Relaxed structures: Mg5Sn2

Films of Mg5Sn2 were cut with (010) or (110) faces. Each has the bulk's composition, and bare surfaces. The in-plane lattice was held at the bulk's, and all atoms relaxed.

Mg5Sn2 (Ibam), relaxed in PBEsol:
{"group": "Ibam", "cell": {"a": 7.395, "b": 14.152, "c": 6.15}, "sites": [["Mg", "4a", 0, 0, 0.25], ["Mg", "8g", 0, 0.2301, 0.25], ["Mg", "8j", 0.1663, 0.4126, 0.5], ["Sn", "8j", 0.2277, 0.3764, 0]]}

The (010) surface of Mg5Sn2 (Ibam), 14.1 Å film, relaxed in r2SCAN:
28
Lattice="6.2702 0 0 0 7.3251 0 0 0 26.5634" pbc="T T F"
Mg 1.568 3.663 6.578
Mg 4.703 3.663 6.578
Sn 3.135 1.68 8.104
Sn 0 5.645 8.104
Mg 0 1.228 8.241
Mg 3.135 6.097 8.241
Mg 1.568 3.663 9.733
Mg 4.703 3.663 9.733
Mg 3.135 1.195 11.001
Mg 0 6.131 11.001
Sn 0 1.727 11.463
Sn 3.135 5.598 11.463
Mg 1.568 3.663 13.041
Mg 4.703 3.663 13.041
Mg 1.568 0 13.523
Mg 4.703 0 13.523
Sn 3.135 1.936 15.101
Sn 0 5.389 15.101
Mg 0 2.468 15.563
Mg 3.135 4.857 15.563
Mg 1.568 0 16.83
Mg 4.703 0 16.83
Mg 3.135 2.434 18.322
Mg 0 4.891 18.322
Sn 0 1.982 18.459
Sn 3.135 5.343 18.459
Mg 1.568 0 19.985
Mg 4.703 0 19.985

The (010) surface of Mg5Sn2 (Ibam), 14.1 Å film, relaxed in PBEsol:
28
Lattice="6.1494 0 0 0 7.3941 0 0 0 26.5634" pbc="T T F"
Mg 1.537 3.697 6.541
Mg 4.612 3.697 6.541
Sn 3.075 1.695 8.065
Sn 0 5.699 8.065
Mg 0 1.216 8.282
Mg 3.075 6.178 8.282
Mg 1.537 3.697 9.719
Mg 4.612 3.697 9.719
Mg 3.075 1.178 10.964
Mg 0 6.216 10.964
Sn 0 1.746 11.456
Sn 3.075 5.648 11.456
Mg 1.537 3.697 13.043
Mg 4.612 3.697 13.043
Mg 1.537 0 13.52
Mg 4.612 0 13.52
Sn 3.075 1.951 15.107
Sn 0 5.443 15.107
Mg 0 2.519 15.6
Mg 3.075 4.875 15.6
Mg 1.537 0 16.844
Mg 4.612 0 16.844
Mg 3.075 2.481 18.281
Mg 0 4.913 18.281
Sn 0 2.002 18.499
Sn 3.075 5.392 18.499
Mg 1.537 0 20.022
Mg 4.612 0 20.022

The (110) surface of Mg5Sn2 (Ibam), 13.1 Å film, relaxed in r2SCAN:
28
Lattice="8.5247 -0.0537 0 -2.2691 5.8452 0 0 0 25.0133" pbc="T T F"
Mg 3.373 1.309 6.712
Sn 2.535 4.347 6.831
Mg -0.153 3.304 7.637
Mg 6.416 0.846 7.74
Mg 5.306 3.704 7.74
Sn 0.852 0.331 8.247
Mg 2.514 2.668 9.308
Mg 1.387 5.572 9.308
Sn 5.385 2.091 10.257
Mg -0.134 1.65 10.728
Mg -1.254 4.537 10.728
Mg 4.087 4.949 10.81
Sn 1.427 3.917 11.861
Mg 3.182 1.235 12.02
Mg 6.276 2.436 12.994
Sn 5.762 5.6 13.152
Mg 3.102 4.567 14.203
Mg 1.067 2.075 14.285
Mg -0.081 5.033 14.285
Sn 4.073 1.581 14.757
Mg 6.944 1.003 15.705
Mg 5.802 3.945 15.705
Sn 0.081 3.394 16.766
Mg 3.042 2.826 17.273
Mg 1.883 5.812 17.273
Mg 1.086 0.422 17.376
Sn 4.654 5.17 18.182
Mg 6.085 2.362 18.301

The (110) surface of Mg5Sn2 (Ibam), 13.1 Å film, relaxed in PBEsol:
28
Lattice="8.5559 0.0232 0 -2.2254 5.7326 0 0 0 25.0133" pbc="T T F"
Mg 3.377 1.311 6.686
Sn 2.57 4.296 6.824
Mg -0.127 3.249 7.609
Mg 6.451 0.878 7.732
Mg 5.354 3.705 7.732
Sn 0.861 0.334 8.202
Mg 2.545 2.643 9.311
Mg 1.436 5.499 9.311
Sn 5.423 2.105 10.245
Mg -0.131 1.615 10.699
Mg -1.233 4.452 10.699
Mg 4.118 4.897 10.864
Sn 1.44 3.857 11.866
Mg 3.222 1.251 12.031
Mg 6.304 2.447 12.982
Sn 5.861 5.573 13.147
Mg 3.182 4.534 14.149
Mg 1.101 2.06 14.315
Mg -0.023 4.956 14.315
Sn 4.103 1.593 14.768
Mg 6.981 1.055 15.703
Mg 5.865 3.932 15.703
Sn 0.109 3.341 16.811
Mg 3.075 2.82 17.281
Mg 1.947 5.726 17.281
Mg 1.097 0.426 17.405
Sn 4.73 5.135 18.189
Mg 6.149 2.387 18.327
